Relaxed structures: P63/mcm Sc5Si3(0001) on P-3m1 CaMg2Sb2(0001)

1 cell of Sc5Si3(0001) on 3 of CaMg2Sb2(0001), with [2-1-10] along [1-100]; the film is strained by +2.2% and +2.2% in the plane and −0.8% along its normal. The learned potential PET-MAD placed the film on the substrate, for up to three pairs of terminations. DFT then relaxed up to 6 Å on each side of the interface, with the rest of the substrate held and the rest of the film rigid, and the same atoms of each slab alone.

The interface (9 Ca, 18 Mg, 18 Sb, 20 Sc and 12 Si atoms), relaxed in r2SCAN+rVV10:
77
Lattice="0 8.0572 0 -6.9777 -4.0286 0 0 0 44.8" pbc="T T F"
Mg -4.655 -2.681 6.76
Mg -2.329 1.347 6.76
Mg -0.003 5.376 6.76
Sb -2.327 -1.34 7.354
Sb -4.653 2.689 7.354
Sb -0.001 2.689 7.354
Ca -6.974 -4.027 9.311
Ca -4.648 0.002 9.311
Ca -2.322 4.031 9.311
Sb -4.652 -2.686 11.138
Sb -2.326 1.343 11.138
Sb 0 5.371 11.138
Mg -2.326 -1.343 12.065
Mg -4.652 2.686 12.065
Mg 0 2.686 12.065
Mg -4.652 -2.686 14.043
Mg -2.326 1.343 14.043
Mg 0 5.371 14.043
Sb -2.326 -1.343 14.971
Sb -4.652 2.686 14.971
Sb 0 2.686 14.971
Ca -4.652 0 16.823
Ca 0 0 16.823
Ca -2.326 4.029 16.823
Sb -4.652 -2.686 18.676
Sb -2.326 1.343 18.676
Sb 0 5.371 18.676
Mg -2.326 -1.343 19.603
Mg -4.652 2.686 19.603
Mg 0 2.686 19.603
Mg -4.652 -2.686 21.581
Mg -2.326 1.343 21.581
Mg 0 5.371 21.581
Sb -4.647 2.687 22.51
Sb -0.003 2.687 22.511
Sb -2.325 6.709 22.51
Ca -4.651 -0.001 24.335
Ca -2.325 4.027 24.29
Ca 0 8.055 24.335
Sb -4.924 -2.531 26.303
Sb -2.328 1.028 26.289
Sb -6.709 1.498 26.288
Mg -3.947 3.087 27.291
Mg -0.69 3.082 27.286
Mg -2.324 5.897 27.293
Sc -4.64 0.001 28.073
Sc -6.975 4.013 28.073
Si -6.571 -1.581 29.686
Si -2.327 -0.855 29.67
Si -5.077 2.438 29.67
Sc -2.321 2.034 29.762
Sc -4.053 5.023 29.76
Sc -0.598 5.017 29.762
Sc -4.648 0.011 31.013
Sc -0.011 8.043 31.013
Si -5.052 -2.458 32.472
Si -2.329 0.864 32.477
Si -6.568 1.58 32.477
Sc -4.045 3.042 32.501
Sc -0.616 3.039 32.489
Sc -2.334 6.005 32.501
Sc -4.658 -0.002 33.934
Sc -0.007 0.001 33.934
Sc -2.33 2.027 35.332
Si -5.048 2.459 35.348
Sc -4.067 5.031 35.333
Sc -0.594 5.034 35.334
Si -6.591 -1.568 35.353
Si -2.332 -0.889 35.355
Sc -4.66 -0.001 36.942
Sc -0.004 8.054 36.941
Si -4.942 -2.523 38.045
Si -2.329 1.01 38.041
Si -6.699 1.505 38.051
Sc -4.166 2.967 38.052
Sc -0.493 2.965 38.057
Sc -2.333 6.152 38.057

The strained slab of P63/mcm Sc5Si3(0001) alone (20 Sc and 12 Si atoms), relaxed in r2SCAN+rVV10:
32
Lattice="0 8.0572 0 -6.9777 -4.0286 0 0 0 23.04" pbc="T T F"
Sc -4.653 0.011 6.57
Sc -0.015 8.042 6.57
Si -6.571 -1.585 7.827
Si -2.327 -0.873 7.83
Si -5.065 2.442 7.83
Sc -2.32 1.954 8.16
Sc -0.532 5.05 8.16
Sc -4.115 5.054 8.182
Sc -4.647 -0.007 9.386
Sc -6.976 4.018 9.386
Si -2.325 0.872 10.844
Si -6.576 1.566 10.845
Si -5.042 -2.468 10.855
Sc -4.047 3.028 10.883
Sc -0.605 3.028 10.868
Sc -2.326 6.007 10.884
Sc -4.656 -0.008 12.302
Sc -0.005 8.053 12.302
Si -6.589 -1.574 13.721
Si -2.33 -0.895 13.723
Sc -2.329 2.021 13.7
Si -5.047 2.453 13.716
Sc -4.066 5.025 13.701
Sc -0.592 5.028 13.702
Sc -4.659 -0.007 15.31
Sc -0.003 8.048 15.309
Si -4.941 -2.529 16.413
Si -2.328 1.004 16.409
Si -6.697 1.499 16.419
Sc -4.165 2.962 16.42
Sc -0.491 2.959 16.425
Sc -2.331 6.146 16.425

The interface (9 Ca, 18 Mg, 18 Sb, 20 Sc and 12 Si atoms), relaxed in r2SCAN+rVV10:
77
Lattice="0 8.0572 0 -6.9777 -4.0286 0 0 0 46.08" pbc="T T F"
Mg -4.655 -2.681 6.73
Mg -2.329 1.347 6.73
Mg -0.003 5.376 6.73
Sb -2.327 -1.34 7.324
Sb -4.653 2.689 7.324
Sb -0.001 2.689 7.324
Ca -6.974 -4.027 9.281
Ca -4.648 0.002 9.281
Ca -2.322 4.031 9.281
Sb -4.652 -2.686 11.107
Sb -2.326 1.343 11.107
Sb 0 5.371 11.107
Mg -2.326 -1.343 12.035
Mg -4.652 2.686 12.035
Mg 0 2.686 12.035
Mg -4.652 -2.686 14.013
Mg -2.326 1.343 14.013
Mg 0 5.371 14.013
Sb -2.326 -1.343 14.94
Sb -4.652 2.686 14.94
Sb 0 2.686 14.94
Ca -4.652 0 16.793
Ca 0 0 16.793
Ca -2.326 4.029 16.793
Sb -4.652 -2.686 18.645
Sb -2.326 1.343 18.645
Sb 0 5.371 18.645
Mg -2.326 -1.343 19.573
Mg -4.652 2.686 19.573
Mg 0 2.686 19.573
Mg -4.652 -2.686 21.551
Mg -2.326 1.343 21.551
Mg 0 5.371 21.551
Sb -4.654 2.696 22.479
Sb -0.007 2.678 22.479
Sb -2.315 6.71 22.478
Ca -4.653 -0.001 24.247
Ca -0.001 0 24.326
Ca -2.327 4.029 24.329
Sb -4.598 -2.537 26.217
Sb -6.877 1.22 26.22
Sb -2.484 1.314 26.201
Mg -0.162 2.485 27.1
Mg -4.742 2.914 27.099
Mg -2.073 6.684 27.104
Sc -4.652 -0.013 28.062
Sc -2.319 1.937 29.536
Sc -4.139 5.054 29.535
Sc -0.522 5.084 29.527
Si -6.579 -1.495 29.654
Si -2.403 -0.914 29.663
Si -4.993 2.398 29.66
Sc -0.005 8.052 30.806
Sc -4.663 -0.008 30.954
Si -5.064 -2.484 32.334
Si -2.312 0.863 32.326
Si -6.584 1.599 32.328
Sc -4.039 3.025 32.362
Sc -0.61 3.044 32.359
Sc -2.338 5.998 32.362
Sc -4.658 -0.007 33.787
Sc -0.006 8.053 33.786
Si -6.582 -1.547 35.209
Si -2.359 -0.9 35.208
Sc -2.328 2.03 35.189
Si -5.031 2.432 35.205
Sc -4.062 5.018 35.187
Sc -0.604 5.027 35.187
Sc -0.003 8.05 36.575
Sc -4.661 -0.007 36.811
Sc -4.082 2.979 37.871
Sc -0.555 3.032 37.873
Sc -2.363 6.063 37.869
Si -5.086 -2.563 38.071
Si -2.227 0.898 38.063
Si -6.654 1.645 38.071
Sc -0.006 0.001 39.373

The strained slab of P63/mcm Sc5Si3(0001) alone (20 Sc and 12 Si atoms), relaxed in r2SCAN+rVV10:
32
Lattice="0 8.0572 0 -6.9777 -4.0286 0 0 0 25.6" pbc="T T F"
Sc -4.656 -0.002 7.177
Si -6.563 -1.474 8.464
Si -2.425 -0.912 8.483
Si -4.985 2.38 8.482
Sc -2.305 1.955 8.694
Sc -4.134 5.037 8.705
Sc -0.553 5.083 8.692
Sc -0.009 -0.006 9.782
Sc -4.657 -0.006 9.998
Si -5.064 -2.49 11.366
Si -2.308 0.871 11.361
Si -6.593 1.593 11.363
Sc -4.05 3.018 11.384
Sc -0.604 3.034 11.382
Sc -2.333 6.011 11.385
Sc -4.659 -0.008 12.807
Sc -0.007 8.052 12.807
Si -6.582 -1.548 14.23
Si -2.36 -0.9 14.228
Sc -2.329 2.029 14.21
Si -5.032 2.431 14.226
Sc -4.063 5.017 14.208
Sc -0.605 5.026 14.208
Sc -0.004 8.05 15.596
Sc -4.662 -0.008 15.832
Sc -4.083 2.978 16.892
Sc -0.556 3.031 16.894
Sc -2.364 6.062 16.89
Si -5.087 -2.564 17.092
Si -2.228 0.897 17.084
Si -6.655 1.644 17.092
Sc -0.007 0 18.393

The interface (9 Ca, 18 Mg, 18 Sb, 20 Sc and 12 Si atoms), relaxed in r2SCAN+rVV10:
77
Lattice="0 8.0572 0 -6.9777 -4.0286 0 0 0 46.08" pbc="T T F"
Mg -4.655 -2.681 6.759
Mg -2.329 1.347 6.759
Mg -0.003 5.376 6.759
Sb -2.327 -1.34 7.353
Sb -4.653 2.689 7.353
Sb -0.001 2.689 7.353
Ca -6.974 -4.027 9.31
Ca -4.648 0.002 9.31
Ca -2.322 4.031 9.31
Sb -4.652 -2.686 11.137
Sb -2.326 1.343 11.137
Sb 0 5.371 11.137
Mg -2.326 -1.343 12.064
Mg -4.652 2.686 12.064
Mg 0 2.686 12.064
Mg -4.652 -2.686 14.042
Mg -2.326 1.343 14.042
Mg 0 5.371 14.042
Sb -2.326 -1.343 14.97
Sb -4.652 2.686 14.97
Sb 0 2.686 14.97
Ca -4.652 0 16.822
Ca 0 0 16.822
Ca -2.326 4.029 16.822
Sb -4.652 -2.686 18.675
Sb -2.326 1.343 18.675
Sb 0 5.371 18.675
Mg -2.326 -1.343 19.602
Mg -4.652 2.686 19.602
Mg 0 2.686 19.602
Mg -4.652 -2.686 21.58
Mg -2.326 1.343 21.58
Mg 0 5.371 21.58
Sb -4.646 2.682 22.504
Sb 0.001 2.691 22.504
Sb -2.331 6.71 22.504
Ca -4.652 -0.001 24.343
Ca -2.327 4.026 24.343
Ca -0.001 8.055 24.311
Sb -4.72 -2.726 26.209
Sb -2.263 1.303 26.208
Sb -0.002 5.445 26.209
Mg -4.564 2.631 27.037
Mg -0.001 2.786 27.033
Mg -2.417 6.66 27.034
Sc -5.061 -2.922 29.257
Sc -1.922 1.105 29.261
Sc -0.005 5.838 29.258
Si -0.006 3.009 29.649
Si -2.612 -1.505 29.65
Si -4.374 2.522 29.655
Sc -4.657 -0.005 30.703
Sc -2.327 4.029 30.703
Sc -6.977 -2.061 32.249
Si -2.755 1.586 32.211
Si -0.002 4.868 32.227
Si -4.22 5.618 32.225
Sc -1.707 7.066 32.249
Sc -5.27 3.039 32.257
Sc -4.655 -0.007 33.663
Sc -2.326 4.028 33.663
Sc -5.261 -3.033 35.083
Si -2.723 -1.57 35.125
Sc -1.729 0.992 35.082
Si -4.269 2.46 35.124
Si -0.007 3.136 35.126
Sc -0.007 6.07 35.086
Sc -4.657 -0.002 36.556
Sc -2.334 4.026 36.557
Sc -1.737 -0.999 37.809
Sc -0.008 2.001 37.806
Sc -5.253 3.032 37.806
Si -4.199 -2.421 38.079
Si -2.788 1.607 38.075
Si -0.005 4.843 38.074
Sc -4.656 0.011 39.37
Sc -2.334 4.029 39.37

The strained slab of P63/mcm Sc5Si3(0001) alone (20 Sc and 12 Si atoms), relaxed in r2SCAN+rVV10:
32
Lattice="0 8.0572 0 -6.9777 -4.0286 0 0 0 23.04" pbc="T T F"
Sc -1.806 1.036 6.587
Si -4.336 2.497 6.591
Si -0.002 3.042 6.568
Sc -5.168 5.068 6.592
Sc 0 5.962 6.592
Si -2.641 6.528 6.569
Sc -4.654 -0.011 7.686
Sc -2.322 4.026 7.686
Si -6.976 0.849 9.303
Si -2.75 1.581 9.287
Sc 0 1.969 9.297
Sc -5.266 3.034 9.309
Si -4.228 5.608 9.303
Sc -1.71 7.063 9.297
Sc -4.652 -0.009 10.724
Sc -2.323 4.023 10.724
Sc -5.259 -3.036 12.141
Sc -1.726 0.989 12.141
Sc -0.004 6.066 12.144
Si -4.266 2.457 12.182
Si -0.004 3.133 12.184
Si -2.72 6.484 12.183
Sc -4.654 -0.006 13.614
Sc -2.332 4.023 13.615
Sc -0.005 1.998 14.864
Sc -5.25 3.029 14.864
Sc -1.735 7.055 14.867
Si -2.785 1.604 15.133
Si -0.003 4.84 15.132
Si -4.197 5.633 15.137
Sc -4.654 0.007 16.428
Sc -2.331 4.026 16.428
